Relaxed crystal structures

Sr4Cu2O7 (P21/c), relaxed in r2SCAN+U:
{"group": "P2_1/c", "cell": {"a": 6.714, "b": 5.455, "c": 10.75, "beta": 113.72}, "sites": [["Sr", "4e", 0.2873, 0.2231, 0.2055], ["Sr", "4e", 0.2873, 0.7327, 0.4392], ["Cu", "4e", 0.0006, 0.2424, 0.3845], ["O", "2a", 0, 0, 0], ["O", "4e", 0.0007, 0.5076, 0.7765], ["O", "4e", 0.3089, 0.7272, 0.1889], ["O", "4e", 0.3101, 0.236, 0.4653]]}

SrCu2O2 (I41/amd), relaxed in r2SCAN+U:
{"group": "I4_1/amd", "origin": 2, "cell": {"a": 5.417, "c": 9.897}, "sites": [["Sr", "4a", 0, 0.75, 0.125], ["Cu", "8d", 0, 0, 0.5], ["O", "8e", 0, 0.25, 0.1225]]}

CuTaO3 (C2/m), relaxed in r2SCAN+U:
{"group": "C2/m", "cell": {"a": 9.518, "b": 8.516, "c": 6.791, "beta": 90.63}, "sites": [["Cu", "4g", 0, 0.1567, 0], ["Cu", "4i", 0.2202, 0, 0.2043], ["Ta", "4h", 0, 0.2003, 0.5], ["Ta", "4i", 0.2526, 0, 0.7288], ["O", "4i", 0.1283, 0, 0.4435], ["O", "4i", 0.3192, 0, 0.9779], ["O", "8j", 0.0967, 0.1631, 0.7579], ["O", "8j", 0.1307, 0.3383, 0.3913]]}

BaTbCuO2(BO3) (P4bm), relaxed in r2SCAN+U:
{"group": "P4bm", "cell": {"a": 5.45, "c": 7.416}, "sites": [["Ba", "2a", 0, 0, 0], ["Tb", "2a", 0, 0, 0.4912], ["Cu", "2b", 0.5, 0, 0.278], ["B", "2b", 0.5, 0, 0.7496], ["O", "2b", 0.5, 0, 0.9363], ["O", "4c", 0.1574, 0.6574, 0.6604], ["O", "4c", 0.2527, 0.7527, 0.2946]]}

BaCu2O2 (I41/amd), relaxed in r2SCAN+U:
{"group": "I4_1/amd", "origin": 2, "cell": {"a": 5.697, "c": 10.126}, "sites": [["Ba", "4a", 0, 0.75, 0.125], ["Cu", "8d", 0, 0, 0.5], ["O", "8e", 0, 0.25, 0.1345]]}

Ba2LaCu2NbO8 (I4/mcm), relaxed in r2SCAN+U:
{"group": "I4/mcm", "cell": {"a": 5.61, "c": 24.182}, "sites": [["Ba", "8g", 0, 0.5, 0.0973], ["La", "4b", 0, 0.5, 0.25], ["Cu", "8f", 0, 0, 0.1768], ["Nb", "4c", 0, 0, 0], ["O", "8f", 0, 0, 0.0809], ["O", "8h", 0.2121, 0.7121, 0], ["O", "16l", 0.2493, 0.7493, 0.3149]]}

Ba2LaCu2NbO8 (Ima2), relaxed in r2SCAN+U:
{"group": "Ima2", "cell": {"a": 24.183, "b": 5.611, "c": 5.614}, "sites": [["Ba", "8c", 0.3474, 0.4994, 0], ["La", "4a", 0, 0, 0.4966], ["Cu", "8c", 0.4268, -0.0001, -0.0032], ["Nb", "4b", 0.25, -0.0026, 0.0091], ["O", "8c", 0.3308, -0.0004, 0.9913], ["O", "4b", 0.25, 0.7099, 0.2025], ["O", "4b", 0.25, 0.2111, 0.2811], ["O", "8c", 0.5649, 0.7494, 0.2459], ["O", "8c", 0.5648, 0.2491, 0.2475]]}
